Relaxed crystal structures

RbY3Te8 (P21/c), relaxed in r2SCAN+rVV10:
{"group": "P2_1/a", "cell": {"a": 8.88, "b": 12.633, "c": 14.209, "beta": 98.92}, "sites": [["Rb", "4e", 0.7416, 0.0928, 0.4672], ["Y", "4e", 0.402, 0.084, 0.143], ["Y", "4e", 0.4194, 0.4151, 0.1449], ["Y", "4e", 0.4115, 0.7506, 0.1485], ["Te", "4e", 0.1444, 0.2548, 0.0785], ["Te", "4e", 0.1482, 0.5795, 0.0837], ["Te", "4e", 0.1428, 0.9145, 0.0822], ["Te", "4e", 0.2047, 0.0943, 0.3194], ["Te", "4e", 0.4537, 0.2494, 0.3153], ["Te", "4e", 0.7062, 0.7705, 0.3268], ["Te", "4e", 0.4432, 0.5784, 0.3209], ["Te", "4e", 0.9664, 0.5779, 0.32]]}

RbY5Te14 (C2/c), relaxed in r2SCAN+rVV10:
{"group": "C2/c", "cell": {"a": 9.541, "b": 28.121, "c": 9.711, "beta": 90.94}, "sites": [["Rb", "4e", 0, 0.4869, 0.25], ["Y", "8f", 0.8986, 0.3211, 0.4558], ["Y", "8f", 0.3007, 0.3239, 0.6487], ["Y", "4e", 0, 0.826, 0.25], ["Te", "8f", 0.199, 0.2905, 0.3477], ["Te", "8f", 0.4016, 0.2913, 0.9496], ["Te", "4e", 0, 0.7109, 0.25], ["Te", "8f", 0.1026, 0.4087, 0.5277], ["Te", "8f", 0.2815, 0.4101, 0.143], ["Te", "8f", 0.2044, 0.4111, 0.8519], ["Te", "8f", 0.6051, 0.414, 0.0534], ["Te", "4e", 0, 0.0854, 0.25]]}

RbY5Te14 (P21/m), relaxed in r2SCAN+rVV10:
{"group": "P2_1/m", "cell": {"a": 4.249, "b": 21.777, "c": 14.185, "beta": 98.53}, "sites": [["Rb", "2e", 0.4329, 0.25, 0.4612], ["Y", "4f", 0.302, 0.3534, 0.138], ["Y", "4f", 0.3256, 0.5483, 0.1541], ["Y", "2e", 0.6595, 0.25, 0.8495], ["Te", "2e", 0.7783, 0.25, 0.075], ["Te", "4f", 0.7839, 0.4513, 0.0779], ["Te", "4f", 0.7993, 0.6486, 0.0882], ["Te", "4f", 0.852, 0.3353, 0.3041], ["Te", "4f", 0.4598, 0.4403, 0.3321], ["Te", "4f", 0.9122, 0.5392, 0.3341], ["Te", "4f", 0.406, 0.6482, 0.3297], ["Te", "2e", 0.0475, 0.25, 0.6734]]}

RbY7Te20 (C2221), relaxed in r2SCAN+rVV10:
{"group": "C222_1", "cell": {"a": 4.262, "b": 27.57, "c": 30.409}, "sites": [["Rb", "4b", 0, 0.0217, 0.25], ["Y", "4b", 0, 0.8319, 0.25], ["Y", "8c", 0.0006, 0.1688, 0.6038], ["Y", "8c", 0.0084, 0.1744, 0.0373], ["Y", "8c", 0.0162, 0.1857, 0.1763], ["Te", "4b", 0, 0.4181, 0.25], ["Te", "4b", 0, 0.7181, 0.25], ["Te", "8c", 0.0039, 0.2998, 0.1768], ["Te", "8c", 0.0056, 0.2937, 0.0339], ["Te", "8c", 0.0085, 0.2855, 0.8943], ["Te", "8c", 0.0108, 0.4174, 0.9546], ["Te", "8c", 0.0153, 0.4242, 0.3988], ["Te", "8c", 0.0168, 0.0796, 0.97], ["Te", "8c", 0.0368, 0.078, 0.8271], ["Te", "8c", 0.0412, 0.0856, 0.3832], ["Te", "8c", 0.0476, 0.3977, 0.8086]]}

RbY7Te20 (C2/c), relaxed in r2SCAN+rVV10:
{"group": "C2/c", "cell": {"a": 4.266, "b": 27.219, "c": 30.59, "beta": 90.99}, "sites": [["Rb", "4e", 0, 0.0217, 0.25], ["Y", "4e", 0, 0.8292, 0.25], ["Y", "8f", 0.9956, 0.1697, 0.6043], ["Y", "8f", 1.0005, 0.173, 0.0363], ["Y", "8f", 0.9946, 0.1825, 0.1752], ["Te", "4e", 0, 0.4166, 0.25], ["Te", "4e", 0, 0.7132, 0.25], ["Te", "8f", 0.0018, 0.2975, 0.1769], ["Te", "8f", -0.001, 0.2936, 0.0342], ["Te", "8f", 0.0001, 0.2875, 0.8949], ["Te", "8f", 0, 0.4201, 0.9566], ["Te", "8f", 0.0205, 0.4246, 0.3975], ["Te", "8f", 0.99, 0.0781, 0.968], ["Te", "8f", 0.9614, 0.0787, 0.8266], ["Te", "8f", 0.9409, 0.0816, 0.386], ["Te", "8f", 0.0301, 0.4018, 0.8121]]}

RbY7Te20 (Cmcm), relaxed in PBEsol:
{"group": "Cmcm", "cell": {"a": 4.201, "b": 29.037, "c": 29.836}, "sites": [["Rb", "4c", 0, 0.0228, 0.25], ["Y", "4c", 0, 0.8349, 0.25], ["Y", "8f", 0, 0.1709, 0.6036], ["Y", "8f", 0, 0.1808, 0.0392], ["Y", "8f", 0, 0.1919, 0.1794], ["Te", "4c", 0, 0.4177, 0.25], ["Te", "4c", 0, 0.7279, 0.25], ["Te", "8f", 0, 0.0834, 0.6725], ["Te", "8f", 0, 0.0918, 0.5259], ["Te", "8f", 0, 0.1017, 0.1188], ["Te", "8f", 0, 0.2805, 0.6082], ["Te", "8f", 0, 0.2912, 0.0338], ["Te", "8f", 0, 0.3011, 0.1775], ["Te", "8f", 0, 0.388, 0.7], ["Te", "8f", 0, 0.4044, 0.5476], ["Te", "8f", 0, 0.4148, 0.1007]]}

RbY7Te20 (Cmcm), relaxed in r2SCAN+rVV10:
{"group": "Cmcm", "cell": {"a": 4.249, "b": 28.009, "c": 30.124}, "sites": [["Rb", "4c", 0, 0.0228, 0.25], ["Y", "4c", 0, 0.8376, 0.25], ["Y", "8f", 0, 0.167, 0.6029], ["Y", "8f", 0, 0.1768, 0.0389], ["Y", "8f", 0, 0.1898, 0.1788], ["Te", "4c", 0, 0.4214, 0.25], ["Te", "4c", 0, 0.7274, 0.25], ["Te", "8f", 0, 0.0754, 0.6704], ["Te", "8f", 0, 0.0819, 0.5252], ["Te", "8f", 0, 0.0928, 0.1174], ["Te", "8f", 0, 0.2828, 0.6073], ["Te", "8f", 0, 0.2941, 0.0334], ["Te", "8f", 0, 0.3037, 0.1763], ["Te", "8f", 0, 0.3919, 0.7008], ["Te", "8f", 0, 0.415, 0.5475], ["Te", "8f", 0, 0.4253, 0.1006]]}

RbY7Te20 (P-1), relaxed in r2SCAN+rVV10:
{"group": "P-1", "cell": {"a": 4.258, "b": 30.265, "c": 17.466, "alpha": 129.03, "beta": 89.87, "gamma": 90.67}, "sites": [["Rb", "2i", 0.2728, 0.921, 0.4684], ["Y", "2i", 0.2554, 0.3163, 0.1803], ["Y", "2i", 0.2607, 0.4565, 0.1681], ["Y", "2i", 0.2453, 0.1685, 0.1722], ["Y", "2i", 0.2472, 0.0151, 0.1448], ["Y", "2i", 0.2533, 0.5928, 0.1521], ["Y", "2i", 0.2637, 0.8654, 0.1225], ["Y", "2i", 0.2485, 0.7231, 0.1266], ["Te", "2i", 0.7529, 0.7686, 0.0536], ["Te", "2i", 0.7509, 0.2182, 0.1103], ["Te", "2i", 0.7531, 0.3619, 0.1074], ["Te", "2i", 0.7493, 0.0681, 0.0911], ["Te", "2i", 0.7532, 0.4984, 0.0894], ["Te", "2i", 0.7525, 0.916, 0.0649], ["Te", "2i", 0.7508, 0.6317, 0.0697], ["Te", "2i", 0.7635, 0.3817, 0.3627], ["Te", "2i", 0.7412, 0.0763, 0.3266], ["Te", "2i", 0.7565, 0.6688, 0.3388], ["Te", "2i", 0.7828, 0.5263, 0.355], ["Te", "2i", 0.7307, 0.2341, 0.36], ["Te", "2i", 0.2735, 0.1571, 0.3474], ["Te", "2i", 0.2508, 0.5954, 0.3459], ["Te", "2i", 0.2731, 0.3077, 0.3629], ["Te", "2i", 0.2331, 0.4556, 0.36], ["Te", "2i", 0.3066, 0.7376, 0.3309], ["Te", "2i", 0.2079, -0.0023, 0.3155], ["Te", "2i", 0.8, 0.912, 0.2957], ["Te", "2i", 0.726, 0.802, 0.2985]]}

RbY7Te20 (Cm), relaxed in r2SCAN+rVV10:
{"group": "Cm", "cell": {"a": 27.049, "b": 30.419, "c": 4.287, "beta": 90.4}, "sites": [["Rb", "4b", 0.4817, 0.1375, 0.2215], ["Y", "4b", 0.3131, 0.0685, 0.241], ["Y", "4b", 0.3226, 0.2164, 0.2386], ["Y", "4b", 0.334, 0.3569, 0.255], ["Y", "2a", 0.8354, 0, 0.2643], ["Y", "2a", 0.1611, 0, 0.7491], ["Y", "4b", 0.1659, 0.143, 0.75], ["Y", "4b", 0.1768, 0.2856, 0.7479], ["Y", "4b", 0.183, 0.4291, 0.747], ["Te", "2a", 0.2796, 0, 0.7456], ["Te", "4b", 0.2874, 0.1419, 0.7494], ["Te", "4b", 0.294, 0.2864, 0.7485], ["Te", "4b", 0.3006, 0.4281, 0.7551], ["Te", "4b", 0.1973, 0.0715, 0.25], ["Te", "4b", 0.2053, 0.2132, 0.25], ["Te", "4b", 0.2143, 0.3571, 0.2484], ["Te", "2a", 0.7169, 0, 0.2493], ["Te", "2a", 0.4153, 0, 0.3327], ["Te", "4b", 0.4012, 0.0746, 0.7074], ["Te", "4b", 0.4074, 0.2026, 0.7137], ["Te", "4b", 0.4241, 0.2787, 0.3054], ["Te", "4b", 0.4263, 0.3494, 0.762], ["Te", "4b", 0.4271, 0.4286, 0.2459], ["Te", "2a", 0.9288, 0, 0.7892], ["Te", "2a", 0.0692, 0, 0.2467], ["Te", "4b", 0.0705, 0.0719, 0.7459], ["Te", "4b", 0.0729, 0.1436, 0.2453], ["Te", "4b", 0.077, 0.2149, 0.7451], ["Te", "4b", 0.0845, 0.2852, 0.2436], ["Te", "4b", 0.0903, 0.3578, 0.7409], ["Te", "4b", 0.091, 0.4303, 0.2421], ["Te", "2a", 0.5882, 0, 0.7428]]}
